Relaxed crystal structures

P3N5 (P21/c), relaxed in r2SCAN:
{"group": "P2_1/c", "cell": {"a": 8.853, "b": 4.631, "c": 8.466, "beta": 103.25}, "sites": [["P", "4e", 0.1041, 0.5117, 0.2759], ["P", "4e", 0.2085, 1.0121, 0.4628], ["P", "4e", 0.4142, 0.746, 0.2738], ["N", "4e", 0.049, 0.8396, 0.3368], ["N", "4e", 0.1616, 0.3409, 0.4373], ["N", "4e", 0.2263, 0.5826, 0.1575], ["N", "4e", 0.3497, 0.8783, 0.4172], ["N", "4e", 0.5232, 0.4814, 0.3289]]}

P3N5 (P21/c), relaxed in r2SCAN:
{"group": "P2_1/c", "cell": {"a": 9.546, "b": 4.913, "c": 8.256, "beta": 110.73}, "sites": [["P", "4e", 0.9977, 0.9286, 0.1494], ["P", "4e", 0.3021, 0.0809, 0.1773], ["P", "4e", 0.6043, 0.0846, 0.1343], ["N", "4e", 0.1281, -0.0096, 0.0513], ["N", "4e", 0.4137, 0.0255, 0.0647], ["N", "4e", 0.3022, 0.3951, 0.2148], ["N", "4e", 0.3509, 0.893, 0.3432], ["N", "4e", 0.9865, 0.6225, 0.1945]]}

P3N5 (P21/c), relaxed in r2SCAN:
{"group": "P2_1/c", "cell": {"a": 9.688, "b": 4.884, "c": 8.366, "beta": 111.72}, "sites": [["P", "4e", 0.996, 0.0545, 0.1484], ["P", "4e", 0.3052, 0.086, 0.1717], ["P", "4e", 0.6003, 0.0894, 0.1365], ["N", "4e", 0.1267, 0.0167, 0.0532], ["N", "4e", 0.4105, 0.024, 0.0572], ["N", "4e", 0.3094, 0.403, 0.209], ["N", "4e", 0.3607, 0.9015, 0.3386], ["N", "4e", 0.9831, 0.3602, 0.1965]]}

P3N5 (P21/c), relaxed in PBEsol:
{"group": "P2_1/c", "cell": {"a": 9.552, "b": 4.924, "c": 8.273, "beta": 110.63}, "sites": [["P", "4e", 0.9977, 0.9277, 0.1494], ["P", "4e", 0.3018, 0.0816, 0.178], ["P", "4e", 0.6046, 0.0853, 0.134], ["N", "4e", 0.1283, -0.0101, 0.0511], ["N", "4e", 0.4139, 0.0258, 0.0654], ["N", "4e", 0.3007, 0.3968, 0.2144], ["N", "4e", 0.3503, 0.8946, 0.3448], ["N", "4e", 0.9861, 0.6203, 0.1932]]}

P3N5 (Pna21), relaxed in r2SCAN:
{"group": "Pna2_1", "cell": {"a": 9.602, "b": 7.805, "c": 4.914}, "sites": [["P", "4a", 0.0286, 0.9027, 0.925], ["P", "4a", 0.3311, 0.9246, 0.0641], ["P", "4a", 0.6332, 0.8824, 0.0697], ["N", "4a", 0.1906, 0.8131, 0.9771], ["N", "4a", 0.4699, 0.7969, 0.0096], ["N", "4a", 0.3269, 0.9662, 0.3781], ["N", "4a", 0.3371, 0.0889, 0.8793], ["N", "4a", 0.0033, 0.9427, 0.6173]]}

P3N5 (P21/c), relaxed in r2SCAN:
{"group": "P2_1/c", "cell": {"a": 9.259, "b": 4.705, "c": 8.291, "beta": 104.13}, "sites": [["P", "4e", 0.0964, 0.5576, 0.2701], ["P", "4e", 0.1983, 0.0822, 0.4705], ["P", "4e", 0.4998, 0.9123, 0.6494], ["N", "4e", 0.0755, 0.9092, 0.3121], ["N", "4e", 0.1558, 0.4047, 0.4419], ["N", "4e", 0.1953, 0.5419, 0.1437], ["N", "4e", 0.3737, 0.0071, 0.4662], ["N", "4e", 0.4895, 0.5874, 0.6868]]}

P3N5 (Pnnm), relaxed in r2SCAN:
{"group": "Pnnm", "cell": {"a": 7.424, "b": 7.747, "c": 5.262}, "sites": [["P", "4e", 0, 0, 0.2448], ["P", "4g", 0.3756, 0.1343, 0.5], ["P", "4g", 0.2505, 0.2499, 0], ["N", "4g", 0.4279, 0.3686, 0.5], ["N", "4g", 0.4304, 0.3704, 0], ["N", "4g", 0.095, 0.398, 0], ["N", "8h", 0.2401, 0.1304, 0.2499]]}
